Relaxed structures from a DFT study of an N vacancy near the interface of Si3N4 on the polar faces of GaN

They can include metastable forms and reference structures, such as a clean host or a free molecule. Learned potentials proposed many of the starting structures, and made any amorphous part.

A reaction's end (Ga75H23N145Si50, charge +1), relaxed in r2SCAN:
293
Lattice="11.4786 0 0 -0.4415 11.4701 0 -0.2932 -0.2245 23.9293" pbc="T T T"
H 7.219 10.395 0.008
N 10.091 1.221 0.374
N 0.074 6.593 0.538
N 6.712 2.053 0.638
N 0.807 3.468 0.663
N 9.203 4.421 0.661
N 1.726 0.459 0.753
N 6.239 5.062 0.815
N 3.12 5.758 0.807
N 2.184 8.833 0.819
N 10.569 9.655 0.755
N 4.297 11.039 0.806
N 4.105 2.687 0.93
N 8.356 7.419 0.919
N 5.289 8.094 0.897
N 7.399 10.467 0.998
Ga 8.698 2.522 1.127
Ga 0.396 1.656 1.293
Ga 2.672 4.013 1.279
Ga 1.825 6.991 1.345
Ga 10.197 7.85 1.336
Ga 0.881 10.2 1.342
Ga 9.235 10.967 1.298
Ga 3.398 0.924 1.441
Ga 11.033 4.816 1.353
Ga 4.789 6.29 1.412
Ga 6.471 0.273 1.468
Ga 7.943 5.638 1.494
Ga 7.019 8.651 1.547
Ga 3.916 9.304 1.526
Ga 5.752 3.399 1.723
N 8.747 2.493 3.156
N 0.354 1.729 3.276
N 2.599 3.979 3.294
N 10.998 4.801 3.277
N 1.721 7.072 3.324
N 10.143 7.848 3.294
N 0.838 10.128 3.318
N 9.227 10.932 3.271
N 6.535 0.229 3.389
N 3.477 0.947 3.397
N 7.917 5.575 3.4
N 4.84 6.318 3.381
N 3.922 9.36 3.429
N 7.018 8.625 3.451
N 5.708 3.302 3.56
Ga 10.09 1.239 3.938
Ga 0.842 3.494 3.944
Ga 9.236 4.255 3.94
Ga 3.042 5.775 3.95
Ga 1.684 0.447 3.975
Ga 7.045 1.985 4.036
Ga 3.885 2.732 4.039
Ga -0.027 6.58 3.984
Ga 8.39 7.365 4.022
Ga 2.126 8.85 4.012
Ga 10.557 9.651 3.956
Ga 7.466 10.434 4.002
Ga 6.151 5.107 4.103
Ga 5.245 8.088 4.066
Ga 4.338 11.16 4.063
N 1.694 0.454 5.942
N 10.096 1.229 5.908
N 0.829 3.503 5.907
N 9.229 4.26 5.895
N 3.036 5.792 5.921
N -0.055 6.572 5.931
N 10.54 9.65 5.913
N 7.459 10.417 5.946
N 7.026 1.979 5.966
N 3.908 2.742 5.979
N 6.137 5.053 6.011
N 8.361 7.352 5.955
N 5.238 8.096 5.992
N 2.134 8.869 5.955
N 4.352 11.161 5.996
Ga 6.566 0.198 6.62
Ga 3.449 0.964 6.624
Ga 0.386 1.731 6.6
Ga 8.786 2.491 6.597
Ga 5.68 3.249 6.602
Ga 2.582 4.021 6.6
Ga 10.997 4.777 6.565
Ga 7.919 5.557 6.573
Ga 4.783 6.307 6.617
Ga 1.723 7.073 6.577
Ga 10.125 7.878 6.59
Ga 7.015 8.625 6.582
Ga 3.898 9.369 6.61
Ga 0.817 10.149 6.614
Ga 9.226 10.914 6.593
N 8.769 2.493 8.538
N 5.672 3.234 8.546
N 11.001 4.783 8.518
N 7.897 5.562 8.502
N 1.725 7.081 8.519
N 10.12 7.902 8.537
N 7.003 8.625 8.519
N 3.896 9.354 8.545
N 6.551 0.188 8.568
N 3.45 0.964 8.573
N 0.392 1.724 8.574
N 2.581 4.015 8.553
N 4.789 6.287 8.554
N 0.823 10.146 8.58
N 9.22 10.908 8.553
Ga 9.219 4.297 9.13
Ga -0.047 6.594 9.128
Ga 8.345 7.354 9.12
Ga 5.237 8.081 9.146
Ga 10.095 1.222 9.195
Ga 6.998 1.975 9.194
Ga 3.901 2.747 9.221
Ga 0.837 3.508 9.236
Ga 6.137 5.016 9.157
Ga 3.014 5.795 9.205
Ga 2.137 8.853 9.216
Ga 7.451 10.394 9.193
Ga 4.319 11.136 9.183
Ga 1.71 0.44 9.277
Ga 10.552 9.678 9.277
N 9.203 4.333 11.049
N -0.058 6.628 11.047
N 8.346 7.375 11.031
N 10.067 1.235 11.133
N 6.144 4.979 11.107
N 3.004 5.793 11.149
N 5.244 8.04 11.078
N 4.277 11.087 11.115
N 6.994 1.953 11.159
N 3.898 2.752 11.174
N 0.83 3.519 11.233
N 2.144 8.827 11.172
N 7.429 10.389 11.158
N 1.719 0.424 11.257
N 10.555 9.738 11.308
Ga 6.474 0.149 11.724
Ga 8.776 2.558 11.697
Ga 10.964 4.862 11.651
Ga 7.874 5.618 11.71
Ga 4.798 6.241 11.709
Ga 10.093 7.893 11.726
Ga 6.996 8.581 11.704
Ga 5.67 3.212 11.782
Ga 1.675 7.046 11.814
Ga 3.929 9.275 11.753
Ga 3.489 0.959 11.866
Ga 0.354 1.704 11.851
Ga 2.604 4.043 11.932
Ga 9.126 10.993 11.869
Ga 0.929 10.1 12.004
H 3.758 1.114 13.45
H 0.219 1.503 13.389
N 8.936 2.941 13.549
N 6.088 -0.021 13.556
N 10.791 5.193 13.58
N 8.077 5.768 13.625
N 5.005 6.082 13.607
N 9.99 7.814 13.623
N 6.971 8.27 13.592
N 1.397 7.124 13.734
N 4.05 8.667 13.743
N 2.951 4.244 13.811
N 9.011 -0.017 13.934
N 5.572 3.119 13.876
H -0.016 4.53 14
N 1.569 9.817 13.956
H 6.544 3.362 14.103
Si 9.144 4.565 14.075
Si 8.392 7.411 14.14
H 4.261 9.605 14.122
Si 5.483 7.593 14.194
Si -0.222 6.831 14.255
H 0.442 2.649 14.438
Si 4.553 4.63 14.369
Si 2.376 8.331 14.484
H 9.313 10.957 14.48
Si 5.578 1.311 14.584
Si 6.947 11.158 14.626
Si 8.818 1.703 14.709
N 0.544 3.386 15.142
N 7.241 1.358 15.289
Si 2.169 3.878 15.276
Si 0.9 10.6 15.251
N 1.518 0.804 15.547
N 9.198 4.321 15.743
N 10.67 10.636 15.66
N 8.456 7.847 15.848
N 4.636 0.438 15.925
N 10.084 1.827 15.902
N 3.348 2.713 15.89
N 5.672 7.628 15.906
N 6.575 10.156 15.937
N -0.387 6.781 16.005
N 4.7 4.804 16.109
Si 10.608 3.45 16.158
N 2.786 8.035 16.176
Si -0.118 0.795 16.271
Si 3.009 1.155 16.342
H 9.046 5.116 16.349
N 1.951 5.234 16.399
Si 7.019 8.562 16.435
Si 9.802 7.579 16.875
Si 4.353 7.906 16.904
N 1.287 10.025 16.896
Si 5.246 10.838 16.923
Si 4.521 3.32 17.009
H 6.39 2.028 17.101
Si 0.503 5.748 17.143
Si 3.433 5.362 17.22
Si -0.367 10.187 17.28
N 11.075 4.2 17.599
Si 2.498 9.165 17.622
N 4.236 9.552 17.554
N 5.667 2.337 17.758
H 6.792 6.056 17.837
N 10.304 8.902 17.917
N -0.158 0.303 17.993
N 2.608 1.309 18.021
N 9.396 6.435 18.071
N 4.043 6.674 18.109
N 7.053 8.727 18.15
N 6.8 0.086 18.191
N 3.481 3.975 18.237
H 1.949 0.621 18.361
H 8.725 2.154 18.519
N 0.615 6.745 18.586
Si 7.925 6.005 18.774
Si 7.329 10.32 18.864
N 9.596 2.197 19.043
Si 2.689 2.703 19.023
Si 10.038 3.88 19.01
Si 5.887 1.243 19.174
N 8.34 4.428 19.29
Si 10.568 6.505 19.35
Si 10.285 0.662 19.355
N 2.09 8.883 19.372
N 8.934 10.635 19.439
Si 10.097 9.289 19.609
Si 6.472 8.093 19.715
Si 4.253 6.242 19.827
N 4.903 -0.055 20.011
N 1.303 3.009 20.045
N 10.906 4.963 20.047
Si 1.603 7.281 19.95
N 5.413 4.885 20.212
N 7.507 6.858 20.245
N 3.808 2.338 20.258
N 2.545 5.849 20.287
N 9.918 7.767 20.303
N 4.867 7.883 20.28
N 6.591 9.729 20.308
N 6.453 2.447 20.383
Si 7.137 4.047 20.414
Si 1.102 4.655 20.591
N -0.053 9.921 20.564
Si 1.678 10.115 20.65
N 2.089 0.402 20.841
Si 4.969 3.343 20.83
Si 4.738 9.693 20.797
Si 3.762 0.792 20.951
N 10.826 0.892 21.062
H -0.457 10.712 21.082
Si 0.91 1.662 21.171
Si 8.718 7.373 21.456
H 0.143 8.188 21.545
N 0.718 7.346 21.576
N 3.105 9.86 21.718
H 7.443 0.861 21.866
Si 7.218 10.03 21.908
N 8.241 0.255 22.083
N 7.434 4.405 22.128
N 0.726 4.739 22.291
N 8.229 8.743 22.314
Si 9.663 1.238 22.412
N 9.94 3.013 22.443
N 9.588 6.053 22.367
N 5.513 9.975 22.426
N 4.94 3.532 22.537
N 4.342 0.871 22.569
Si -0.129 6.197 22.65
H 5.514 6.176 22.604
H 2.457 2.819 22.706
H 2.764 3.498 22.667
Si 8.986 4.442 22.808
Si 0.217 3.199 22.851
Si 5.959 4.822 22.975
Si 4.076 10.689 22.991
Si 4.885 2.142 23.506
H 1.974 8.605 23.727
H 10.192 9.406 23.664
H 8.008 7.343 23.835
H 5.021 7.944 23.807

A reaction's end (Ga75H23N145Si50, charge +1), relaxed in r2SCAN:
293
Lattice="11.4786 0 0 -0.4415 11.4701 0 -0.2932 -0.2245 23.9293" pbc="T T T"
H 7.215 10.406 0.011
N 10.088 1.226 0.387
N 0.071 6.595 0.54
N 6.685 2.06 0.632
N 0.806 3.473 0.675
N 9.197 4.419 0.663
N 1.708 0.463 0.824
N 6.22 5.063 0.812
N 3.108 5.775 0.826
N 10.551 9.655 0.804
N 4.285 11.042 0.802
N 4.065 2.695 0.911
N 8.345 7.417 0.921
N 5.281 8.102 0.902
N 2.169 8.842 0.855
N 7.39 10.474 1.003
Ga 8.682 2.524 1.129
Ga 0.381 1.671 1.322
Ga 2.659 4.029 1.28
Ga 10.184 7.845 1.349
Ga 9.222 10.975 1.319
Ga 11.024 4.82 1.357
Ga 4.78 6.299 1.419
Ga 1.814 7 1.366
Ga 0.862 10.195 1.405
Ga 6.457 0.28 1.466
Ga 3.392 0.929 1.456
Ga 7.928 5.635 1.49
Ga 7.011 8.656 1.549
Ga 3.908 9.311 1.536
Ga 5.727 3.4 1.714
N 8.735 2.495 3.159
N 0.341 1.738 3.298
N 2.59 3.983 3.299
N 10.988 4.806 3.282
N 1.711 7.076 3.342
N 10.132 7.848 3.306
N 9.216 10.937 3.288
N 6.524 0.233 3.39
N 3.472 0.952 3.409
N 7.906 5.576 3.397
N 4.832 6.324 3.388
N 3.914 9.365 3.439
N 0.827 10.13 3.361
N 7.011 8.629 3.454
N 5.693 3.304 3.552
Ga 9.226 4.258 3.942
Ga 1.677 0.457 3.99
Ga 10.076 1.245 3.952
Ga 7.031 1.989 4.035
Ga 3.875 2.738 4.047
Ga 0.833 3.503 3.955
Ga 3.035 5.778 3.956
Ga -0.038 6.582 3.997
Ga 8.378 7.365 4.027
Ga 2.123 8.851 4.032
Ga 10.541 9.651 3.975
Ga 7.455 10.438 4.008
Ga 6.141 5.107 4.103
Ga 5.239 8.092 4.072
Ga 4.332 11.164 4.073
N 10.088 1.232 5.919
N 0.823 3.507 5.916
N 9.221 4.262 5.897
N 3.03 5.793 5.927
N -0.063 6.574 5.941
N 10.531 9.651 5.927
N 1.687 0.459 5.954
N 7.017 1.982 5.967
N 3.901 2.745 5.985
N 6.13 5.053 6.012
N 8.352 7.353 5.959
N 5.232 8.098 5.998
N 2.129 8.871 5.971
N 7.45 10.419 5.952
N 4.345 11.163 6.005
Ga 6.559 0.201 6.626
Ga 3.443 0.967 6.633
Ga 0.378 1.735 6.609
Ga 8.777 2.494 6.601
Ga 5.673 3.25 6.606
Ga 2.576 4.024 6.608
Ga 10.989 4.778 6.572
Ga 7.911 5.558 6.576
Ga 4.777 6.308 6.62
Ga 1.717 7.074 6.586
Ga 10.116 7.878 6.599
Ga 7.009 8.627 6.588
Ga 3.894 9.371 6.619
Ga 0.81 10.151 6.623
Ga 9.217 10.917 6.602
N 8.763 2.494 8.542
N 5.667 3.234 8.549
N 10.996 4.783 8.524
N 7.892 5.562 8.504
N 1.72 7.081 8.526
N 10.115 7.902 8.544
N 6.999 8.626 8.524
N 6.547 0.19 8.573
N 3.446 0.965 8.58
N 0.387 1.726 8.581
N 2.577 4.015 8.559
N 4.785 6.287 8.557
N 3.892 9.355 8.552
N 0.818 10.147 8.588
N 9.214 10.909 8.56
Ga 9.214 4.297 9.133
Ga -0.051 6.594 9.133
Ga 8.341 7.354 9.124
Ga 5.234 8.081 9.15
Ga 10.09 1.223 9.199
Ga 6.994 1.976 9.198
Ga 3.897 2.748 9.227
Ga 0.833 3.508 9.242
Ga 6.132 5.016 9.16
Ga 3.011 5.795 9.21
Ga 2.133 8.853 9.221
Ga 7.447 10.395 9.198
Ga 4.315 11.137 9.189
Ga 1.705 0.441 9.284
Ga 10.547 9.678 9.283
N 8.344 7.372 11.035
N 10.064 1.235 11.136
N 9.201 4.332 11.051
N 6.142 4.977 11.108
N -0.06 6.626 11.051
N 5.242 8.039 11.081
N 4.274 11.087 11.12
N 6.992 1.953 11.162
N 3.896 2.751 11.178
N 0.828 3.518 11.237
N 3.002 5.792 11.152
N 2.143 8.825 11.175
N 7.427 10.389 11.161
N 1.716 0.423 11.263
N 10.553 9.737 11.313
Ga 6.472 0.148 11.726
Ga 8.773 2.557 11.699
Ga 10.962 4.86 11.652
Ga 7.872 5.615 11.711
Ga 4.796 6.24 11.711
Ga 10.091 7.891 11.728
Ga 6.995 8.58 11.705
Ga 5.668 3.211 11.784
Ga 1.673 7.045 11.815
Ga 3.928 9.274 11.755
Ga 3.487 0.958 11.872
Ga 0.351 1.703 11.855
Ga 2.603 4.043 11.935
Ga 9.125 10.993 11.873
Ga 0.928 10.098 12.007
H 0.213 1.506 13.393
H 3.755 1.113 13.453
N 8.935 2.939 13.549
N 6.091 -0.021 13.558
N 10.791 5.188 13.58
N 8.076 5.762 13.625
N 5.006 6.08 13.608
N 9.991 7.808 13.625
N 6.973 8.267 13.591
N 1.399 7.12 13.735
N 4.053 8.665 13.743
N 2.954 4.243 13.813
N 9.015 -0.018 13.933
N 5.575 3.117 13.877
H -0.015 4.526 14.001
N 1.574 9.813 13.954
H 6.548 3.362 14.101
Si 9.145 4.561 14.077
Si 8.392 7.404 14.138
H 4.263 9.602 14.123
Si 5.486 7.591 14.193
Si -0.221 6.824 14.254
H 0.443 2.652 14.442
Si 4.556 4.628 14.369
Si 2.379 8.327 14.482
H 9.318 10.957 14.479
Si 5.585 1.311 14.586
Si 6.952 11.157 14.626
Si 8.822 1.702 14.709
N 0.548 3.386 15.148
Si 0.906 10.599 15.246
N 7.246 1.356 15.29
Si 2.174 3.877 15.278
N 1.527 0.803 15.539
N 10.676 10.639 15.648
N 9.2 4.319 15.746
N 8.453 7.83 15.845
N 4.644 0.439 15.924
N 10.088 1.828 15.899
N 3.355 2.713 15.889
N 5.678 7.625 15.904
N 6.584 10.153 15.937
N -0.385 6.769 16.002
N 4.707 4.803 16.107
Si 10.611 3.449 16.164
N 2.793 8.03 16.174
Si -0.112 0.796 16.263
Si 3.016 1.154 16.336
H 9.042 5.112 16.353
N 1.957 5.233 16.402
Si 7.024 8.559 16.435
Si 9.801 7.563 16.866
Si 4.361 7.904 16.902
N 1.288 10.02 16.892
Si 5.254 10.838 16.921
Si 4.53 3.32 17.007
H 6.401 2.03 17.1
Si 0.508 5.744 17.143
Si 3.441 5.361 17.22
Si -0.367 10.186 17.269
N 4.244 9.552 17.543
N 11.079 4.197 17.605
Si 2.506 9.161 17.609
N 5.679 2.341 17.757
H 6.803 6.044 17.845
N 10.291 8.896 17.885
N -0.155 0.304 17.979
N 2.61 1.306 18.013
N 9.405 6.427 18.077
N 4.055 6.672 18.107
N 7.062 8.728 18.149
N 6.809 0.088 18.187
N 3.49 3.973 18.235
H 1.948 0.62 18.351
H 8.745 2.15 18.533
N 0.62 6.749 18.581
Si 7.935 5.995 18.784
Si 7.337 10.324 18.862
Si 2.694 2.699 19.013
Si 10.055 3.877 19.026
N 9.614 2.195 19.062
Si 5.894 1.245 19.173
N 8.354 4.424 19.311
Si 10.306 0.658 19.358
Si 10.58 6.504 19.353
N 2.126 8.866 19.355
N 8.942 10.637 19.432
Si 10.093 9.281 19.567
Si 6.486 8.093 19.715
Si 4.266 6.246 19.824
Si 1.619 7.279 19.937
N 4.919 -0.057 20.004
N 1.317 3.01 20.044
N 10.93 4.965 20.056
N 3.813 2.33 20.245
N 5.421 4.886 20.21
N 7.517 6.856 20.249
N 2.559 5.85 20.28
N 9.927 7.773 20.3
N 4.883 7.883 20.278
N 6.606 9.729 20.309
N 6.448 2.448 20.392
Si 7.138 4.041 20.424
N -0.031 9.939 20.428
Si 1.131 4.655 20.595
Si 1.696 10.107 20.612
N 2.104 0.393 20.818
Si 4.956 3.349 20.826
Si 4.752 9.693 20.794
Si 3.773 0.784 20.938
H -0.437 10.703 20.982
N 10.857 0.89 21.076
Si 0.947 1.661 21.172
Si 8.729 7.373 21.456
H 0.116 8.162 21.507
N 0.723 7.345 21.565
N 3.123 9.856 21.697
H 7.459 0.862 21.882
Si 7.232 10.03 21.911
N 8.26 0.254 22.084
N 7.424 4.387 22.144
N 0.776 4.735 22.301
N 8.239 8.739 22.32
Si 9.683 1.237 22.418
N 9.969 3.013 22.45
N 9.601 6.041 22.361
N 5.524 9.983 22.426
N 4.873 3.551 22.531
N 4.329 0.867 22.561
H 5.516 6.179 22.599
Si -0.112 6.191 22.65
H 0.484 9.921 22.698
Si 8.988 4.434 22.81
Si 0.253 3.202 22.863
Si 5.935 4.818 22.973
H 0.697 10.559 23.036
Si 4.078 10.687 22.984
Si 4.839 2.154 23.491
H 10.197 9.414 23.713
H 8.003 7.347 23.837
H 5.011 7.95 23.812
H 1.942 8.624 23.763

A reaction's end (Ga75H23N145Si50, charge +1), relaxed in r2SCAN:
293
Lattice="11.4786 0 0 -0.4415 11.4701 0 -0.2932 -0.2245 23.9293" pbc="T T T"
H 7.294 10.316 0.021
N 10.166 1.218 0.401
N 0.074 6.615 0.542
N 0.779 3.507 0.745
N 9.216 4.424 0.684
N 1.745 0.475 0.759
N 7.034 1.98 0.796
N 6.21 5.024 0.785
N 3.099 5.78 0.828
N 2.205 8.864 0.82
N 10.586 9.651 0.767
N 4.332 11.093 0.806
N 3.983 2.733 0.925
N 8.355 7.386 0.931
N 5.297 8.086 0.9
N 7.443 10.413 1.012
Ga 0.42 1.652 1.345
Ga 8.771 2.508 1.261
Ga 9.257 10.965 1.319
Ga 2.632 4.081 1.409
Ga 10.991 4.875 1.418
Ga 4.79 6.27 1.419
Ga 1.831 7.033 1.359
Ga 10.184 7.858 1.353
Ga 0.894 10.214 1.352
Ga 6.563 0.289 1.46
Ga 3.422 0.922 1.464
Ga 5.804 3.219 1.484
Ga 7.907 5.602 1.494
Ga 3.952 9.339 1.509
Ga 7.028 8.625 1.566
N 0.385 1.737 3.312
N 8.833 2.512 3.269
N 11.01 4.828 3.323
N 1.728 7.095 3.337
N 10.148 7.856 3.307
N 0.853 10.143 3.328
N 9.251 10.943 3.291
N 6.564 0.209 3.406
N 3.501 0.956 3.406
N 5.711 3.279 3.414
N 2.595 4.004 3.364
N 7.921 5.566 3.401
N 4.845 6.32 3.384
N 3.941 9.37 3.42
N 7.033 8.619 3.466
Ga 1.714 0.457 3.996
Ga 10.124 1.239 3.993
Ga 7.054 1.999 3.989
Ga 3.933 2.748 4.02
Ga 0.842 3.504 3.988
Ga 9.249 4.272 3.991
Ga 6.142 5.053 4.045
Ga 3.052 5.805 3.977
Ga -0.014 6.605 4.011
Ga 8.391 7.354 4.029
Ga 2.149 8.871 4.014
Ga 10.572 9.659 3.969
Ga 7.485 10.433 4.013
Ga 5.258 8.088 4.065
Ga 4.373 11.165 4.062
N 7.036 1.99 5.946
N 0.835 3.51 5.941
N 9.242 4.278 5.935
N 3.044 5.806 5.938
N 10.557 9.654 5.926
N 1.711 0.462 5.958
N 10.119 1.227 5.952
N 3.926 2.751 5.97
N 6.142 5.044 5.976
N -0.042 6.584 5.953
N 8.371 7.353 5.963
N 5.249 8.1 5.994
N 2.149 8.881 5.961
N 7.478 10.419 5.96
N 4.366 11.166 6
Ga 6.583 0.211 6.608
Ga 3.47 0.974 6.622
Ga 0.403 1.735 6.627
Ga 8.791 2.496 6.596
Ga 5.696 3.25 6.596
Ga 2.599 4.027 6.6
Ga 11.008 4.791 6.591
Ga 7.913 5.561 6.572
Ga 4.803 6.306 6.606
Ga 1.735 7.089 6.59
Ga 10.131 7.884 6.601
Ga 7.026 8.63 6.583
Ga 3.914 9.376 6.612
Ga 0.832 10.156 6.624
Ga 9.241 10.914 6.611
N 8.775 2.498 8.544
N 5.682 3.239 8.545
N 11.009 4.792 8.54
N 7.898 5.569 8.505
N 4.8 6.291 8.549
N 1.732 7.092 8.531
N 10.126 7.909 8.549
N 7.01 8.63 8.523
N 3.905 9.36 8.55
N 6.562 0.196 8.565
N 3.461 0.972 8.575
N 0.404 1.73 8.597
N 2.591 4.021 8.556
N 0.832 10.154 8.592
N 9.23 10.911 8.569
Ga 9.221 4.303 9.13
Ga -0.04 6.604 9.138
Ga 8.35 7.359 9.123
Ga 5.246 8.085 9.143
Ga 10.101 1.228 9.2
Ga 7.006 1.98 9.192
Ga 3.912 2.755 9.218
Ga 0.847 3.516 9.244
Ga 6.143 5.02 9.157
Ga 3.025 5.803 9.2
Ga 2.147 8.861 9.223
Ga 7.458 10.398 9.19
Ga 4.331 11.144 9.175
Ga 1.724 0.447 9.286
Ga 10.561 9.683 9.285
N 8.349 7.38 11.037
N 10.071 1.241 11.139
N 9.204 4.339 11.053
N 6.147 4.986 11.107
N 3.008 5.801 11.146
N -0.056 6.636 11.058
N 5.248 8.046 11.079
N 4.281 11.094 11.112
N 6.997 1.958 11.161
N 3.903 2.76 11.175
N 0.832 3.527 11.24
N 2.149 8.833 11.18
N 7.434 10.392 11.157
N 1.73 0.432 11.274
N 10.561 9.745 11.318
Ga 6.481 0.151 11.717
Ga 8.778 2.563 11.697
Ga 10.964 4.868 11.651
Ga 7.876 5.624 11.71
Ga 4.8 6.248 11.703
Ga 10.095 7.9 11.732
Ga 6.999 8.586 11.705
Ga 3.934 9.282 11.75
Ga 5.676 3.221 11.779
Ga 1.678 7.051 11.815
Ga 3.504 0.968 11.858
Ga 0.357 1.712 11.855
Ga 2.605 4.052 11.923
Ga 9.129 10.998 11.867
Ga 0.933 10.106 12.008
H 0.213 1.511 13.393
N 6.083 -0.038 13.546
H 3.825 1.139 13.456
N 8.93 2.945 13.551
N 10.784 5.196 13.583
N 8.072 5.772 13.629
N 5.001 6.088 13.603
N 9.986 7.819 13.631
N 6.968 8.275 13.596
N 1.392 7.124 13.737
N 4.046 8.67 13.745
N 2.942 4.255 13.803
N 9.001 -0.016 13.935
N 5.566 3.128 13.869
H -0.023 4.533 14
N 1.563 9.817 13.964
H 6.536 3.367 14.107
Si 9.137 4.567 14.076
Si 8.387 7.414 14.143
H 4.257 9.609 14.121
Si 5.479 7.598 14.191
Si -0.228 6.832 14.256
H 0.428 2.649 14.433
Si 4.546 4.636 14.357
Si 2.372 8.332 14.48
H 9.301 10.957 14.479
Si 5.549 1.302 14.551
Si 6.936 11.157 14.622
Si 8.8 1.703 14.704
N 0.534 3.382 15.142
N 7.219 1.357 15.273
Si 2.157 3.884 15.262
Si 0.885 10.591 15.256
N 1.499 0.798 15.533
N 9.19 4.322 15.745
N 10.655 10.627 15.67
N 4.619 0.431 15.908
N 10.068 1.823 15.901
N 3.338 2.717 15.868
N 5.663 7.628 15.906
N 8.447 7.848 15.855
N 6.564 10.156 15.936
N -0.398 6.779 16.009
N 4.688 4.812 16.098
Si 10.597 3.444 16.156
N 2.777 8.035 16.175
Si -0.134 0.79 16.265
Si 2.999 1.157 16.308
H 9.039 5.116 16.353
N 1.936 5.236 16.391
Si 7.008 8.563 16.437
Si 9.791 7.573 16.881
Si 4.347 7.91 16.902
N 1.272 10.028 16.909
Si 5.234 10.842 16.914
Si 4.512 3.324 16.986
H 6.371 2.022 17.063
Si 0.488 5.74 17.14
Si 3.422 5.372 17.204
Si -0.384 10.183 17.289
N 11.065 4.186 17.603
Si 2.488 9.156 17.61
N 4.223 9.556 17.55
N 5.657 2.335 17.729
H 6.789 6.049 17.82
N 10.291 8.897 17.93
N -0.187 0.301 17.998
N 2.585 1.321 17.98
N 9.386 6.425 18.075
N 4.022 6.681 18.107
N 6.801 0.092 18.18
N 3.464 3.98 18.213
N 7.032 8.725 18.153
H 1.99 0.592 18.343
H 8.683 2.166 18.514
N 0.595 6.726 18.587
Si 7.907 6.002 18.773
Si 7.303 10.315 18.866
N 9.557 2.192 19.036
Si 2.686 2.704 18.98
Si 10.018 3.874 19.008
Si 5.889 1.257 19.16
Si 10.223 0.649 19.333
N 8.338 4.433 19.301
Si 10.552 6.487 19.358
N 2.075 8.849 19.36
N 8.909 10.619 19.46
Si 10.078 9.269 19.622
Si 6.452 8.095 19.725
Si 4.254 6.249 19.821
Si 1.59 7.25 19.939
N 4.91 -0.052 19.982
N 1.293 2.986 20.055
N 5.424 4.903 20.141
N 10.905 4.939 20.056
N 3.793 2.331 20.206
N 7.487 6.856 20.241
N 2.531 5.819 20.279
N 9.899 7.746 20.312
N 4.847 7.893 20.29
N 6.574 9.73 20.313
N 6.416 2.472 20.354
Si 7.125 4.042 20.413
N 2.071 0.351 20.647
Si 1.095 4.646 20.604
N -0.067 9.879 20.592
Si 1.675 10.056 20.624
Si 4.938 3.377 20.765
Si 4.73 9.723 20.809
Si 3.737 0.769 20.873
Si 0.893 1.537 20.913
N 10.802 0.898 21.047
H -0.465 10.652 21.131
Si 8.688 7.364 21.46
H 0.134 8.17 21.531
N 0.706 7.325 21.569
N 3.095 9.896 21.703
Si 7.204 10.053 21.91
N 8.26 0.256 22.148
N 7.395 4.361 22.138
N 0.739 4.734 22.311
N 8.193 8.739 22.303
N 4.757 3.657 22.446
N 9.567 6.034 22.37
N 5.492 10.087 22.415
H 7.456 0.784 22.508
N 4.13 0.941 22.53
Si 9.678 1.221 22.48
H 0.869 2.05 22.461
N 9.964 3.014 22.47
H 5.569 6.193 22.588
H 2.438 2.85 22.655
Si -0.148 6.209 22.665
Si 8.94 4.436 22.84
Si 0.116 3.336 23.003
Si 5.901 4.803 22.965
Si 4.054 10.809 22.993
Si 3.762 2.481 23.147
H 1.988 8.634 23.729
H 10.209 9.408 23.676
H 7.998 7.31 23.849
H 5.039 7.924 23.81
